Relaxed surfaces of ZnAs2Ge3 (I-4m2)

Miller indices refer to the conventional cell with roughly a = 4.0 Å, c = 17.1 Å. A slab's termination, or an adsorbate's site, needn't be the most stable one. Unless it was free, the lattice is the bulk crystal's, which may come from another functional.

A (001) slab (8 As, 12 Ge and 4 Zn atoms), relaxed in r2SCAN:
24
Lattice="5.6593 0 0 0 5.6593 0 0 0 30.9395" pbc="T T F"
Zn 0 0 8.013
As 1.621 1.621 8.279
As 4.038 4.038 8.279
Ge 2.83 0 9.795
Ge 0 2.83 9.795
Ge 4.258 1.401 11.223
Ge 1.401 4.258 11.223
Ge 2.83 2.83 12.614
Ge 0 0 12.652
As 1.423 1.423 14.095
As 4.236 4.236 14.095
Zn 2.83 0 15.47
Zn 0 2.83 15.47
As 4.253 1.407 16.845
As 1.407 4.253 16.845
Ge 0 0 18.325
Ge 2.83 2.83 18.287
Ge 1.429 1.429 19.717
Ge 4.231 4.231 19.717
Ge 2.83 0 21.145
Ge 0 2.83 21.145
As 4.45 1.209 22.661
As 1.209 4.45 22.661
Zn 2.83 2.83 22.927

A (001) slab (4 As, 6 Ge and 2 Zn atoms), relaxed in r2SCAN with the first 6 atoms held:
12
Lattice="4.0017 0 0 0 4.0017 0 0 0 29.5629" pbc="T T F"
Ge 2.001 0 11.22
Ge 0 0 12.633
As 0 2.001 14.093
Zn 2.001 2.001 15.47
As 2.001 0 16.846
Ge 0 0 18.307
Zn 0 0 7.016
As 0 2.001 8.296
Ge 2.001 2.001 9.801
Ge 0 2.001 19.722
Ge 2.001 2.001 21.174
As 2.001 0 22.627

A (103) slab (20 As, 30 Ge and 10 Zn atoms), relaxed in r2SCAN with the first 24 atoms held:
60
Lattice="8.0034 0 0 -2.0009 10.4056 0 0 0 30.33" pbc="T T F"
Ge 0 2.317 12.711
Ge 4.002 2.317 12.711
Zn 2.001 5.789 12.713
Zn 6.003 5.789 12.713
Ge 0 9.26 12.715
Ge 4.002 9.26 12.715
Ge 0 0.009 13.531
Ge 4.002 0.009 13.531
As 0 6.913 13.508
As 4.002 6.913 13.508
As 2.001 3.51 13.554
As 6.003 3.51 13.554
Ge 0 0.009 15.98
Ge 4.002 0.009 15.98
Zn 2.001 3.48 15.982
Zn 6.003 3.48 15.982
Ge 0 6.952 15.984
Ge 4.002 6.952 15.984
As 2.001 1.202 16.822
As 6.003 1.202 16.822
As 0 4.605 16.776
As 4.002 4.605 16.776
Ge 2.001 8.106 16.799
Ge 6.003 8.106 16.799
Ge -0.007 3.522 6.905
As 1.242 1.312 7.126
As 6.755 1.307 7.129
Ge 4.001 4.621 8.963
Ge -0.001 4.537 9.305
Ge 1.935 1.242 9.484
Ge 6.068 1.226 9.489
Zn 1.984 8.012 9.928
Zn 6.017 7.993 9.911
Ge 4.003 2.408 10.187
As 5.974 5.646 10.209
As 2.027 5.657 10.209
As -0.012 9.286 10.248
As 4.012 9.259 10.248
Ge -0.002 2.353 10.384
Ge 0.006 4.71 19.205
Ge 4.011 4.75 19.186
Zn 2.001 1.282 19.287
Zn 5.99 1.28 19.257
Ge 1.999 8.108 19.257
Ge 6.017 8.134 19.259
As -0.023 2.411 20.08
Ge 2.014 5.801 20.09
Ge 6.011 5.822 20.073
As 4.012 2.509 20.199
As 0.019 9.316 20.208
As 3.995 9.336 20.154
Zn 0.052 7.937 22.142
Zn 3.998 8.103 22.148
Ge -0.239 2.732 22.527
Ge 2.678 2.724 22.524
Ge 5.204 2.836 22.513
Ge 2.138 5.271 22.491
Ge 5.953 5.334 22.481
As 0.051 6.162 23.669
As 4.028 6.411 23.728

A (105) slab (20 As, 30 Ge and 10 Zn atoms), relaxed in r2SCAN with the first 20 atoms held:
60
Lattice="8.0034 0 0 -2.0009 13.1275 0 0 0 26.2752" pbc="T T F"
Zn 0 11.007 11.286
Zn 4.002 11.007 11.286
As 0 8.591 11.532
As 4.002 8.591 11.532
Ge 0 1.241 12.152
Ge 4.002 1.241 12.152
As 2.001 11.898 12.335
As 6.003 11.898 12.335
Ge 2.001 4.596 13.01
Ge 6.003 4.596 13.01
Ge 2.001 2.156 13.229
Ge 6.003 2.156 13.229
Zn 0 7.957 13.877
Zn 4.002 7.957 13.877
As 0 5.541 14.123
As 4.002 5.541 14.123
Ge 2.001 11.319 14.743
Ge 6.003 11.319 14.743
As 2.001 8.848 14.926
As 6.003 8.848 14.926
As 4.736 4.782 7.199
As 7.272 4.772 7.196
Ge 2 10.827 7.361
Ge 6.01 10.977 7.386
Ge -0.118 7.093 7.497
Ge 4.14 7.101 7.53
Ge 2.004 8.245 7.931
Ge 6.02 8.53 7.976
As 3.978 11.432 8.836
As 0.029 11.455 8.843
Zn 5.984 0.639 9.14
Zn 2.019 0.668 9.136
Ge -0.075 4.27 9.571
Ge 4.077 4.298 9.583
As -0.009 1.797 9.742
As 4.01 1.836 9.752
Ge 1.997 7.666 10.39
Ge 6.006 7.688 10.385
Ge 1.994 5.211 10.567
Ge 6.011 5.243 10.699
Ge 1.998 1.519 15.588
Ge 6.004 1.487 15.585
Ge 0 12.204 15.853
Ge 4.002 12.173 15.891
Zn 0.015 5.143 16.537
Zn 3.987 5.11 16.558
As -0.008 2.576 16.666
As 4.009 2.564 16.665
Ge 5.802 8.123 17.347
Ge 2.207 8.119 17.353
As 6.007 5.787 17.724
As 1.996 5.787 17.766
Ge 0.003 9.087 17.808
Ge 4.002 11.365 18.243
Ge 0.002 11.491 18.248
Zn -0.006 0.994 18.384
Zn 4.009 0.992 18.39
Ge 4.006 8.973 18.863
As 2.008 12.169 19.618
As 5.998 12.171 19.614

A (107) slab (20 As, 30 Ge and 10 Zn atoms), relaxed in r2SCAN with the first 24 atoms held:
60
Lattice="8.0034 0 0 -2.0009 16.3834 0 0 0 24.1505" pbc="T T F"
As 2.001 0.274 10.294
As 6.003 0.274 10.294
Zn 2.001 2.699 10.433
Zn 6.003 2.699 10.433
Ge 2.001 10.036 10.952
Ge 6.003 10.036 10.952
Ge 2.001 12.479 11.122
Ge 6.003 12.479 11.122
As 0 3.413 11.61
As 4.002 3.413 11.61
Ge 0 5.881 11.82
Ge 4.002 5.881 11.82
As 0 13.237 12.37
As 4.002 13.237 12.37
Zn 0 15.662 12.509
Zn 4.002 15.662 12.509
Ge 2.001 6.615 13.028
Ge 6.003 6.615 13.028
Ge 2.001 9.058 13.198
Ge 6.003 9.058 13.198
As 2.001 16.376 13.686
As 6.003 16.376 13.686
Ge 0 2.46 13.896
Ge 4.002 2.46 13.896
Ge -0.01 1.959 7.087
Ge 4.088 12.733 7.322
Ge 3.989 2.037 7.511
As 4.739 10.277 7.507
As -0.707 10.347 7.593
As 6.037 3.341 8.013
As 1.945 3.35 8.015
Ge -0.143 12.63 8.197
Zn 2.02 5.634 8.771
Zn 5.975 5.618 8.775
Ge 2.113 13.439 8.76
Ge 5.823 13.744 8.791
Ge 6.006 16.253 8.879
Ge 1.997 16.041 8.993
As -0.008 6.738 9.491
As 4.003 6.781 9.51
Ge -0.042 9.249 9.743
Ge 4.049 9.311 9.695
As 0.009 10.026 14.427
As 3.999 10.025 14.429
Zn 4.057 12.866 14.857
Zn 0.035 13.053 14.863
Ge 2.004 2.938 15.164
Ge 6.006 2.864 15.252
Ge 6.009 5.384 15.311
Ge 2.002 5.448 15.36
Zn 0.005 8.134 15.801
Zn 4.007 8.145 15.82
Ge 2.319 15.835 16.056
Ge 5.823 15.835 16.057
As 2.068 13.433 16.181
As 6.029 13.427 16.206
Ge 2.069 0.608 16.308
As -0.012 6.02 16.757
As 4.021 6.022 16.752
Ge 6.063 1.001 17.161
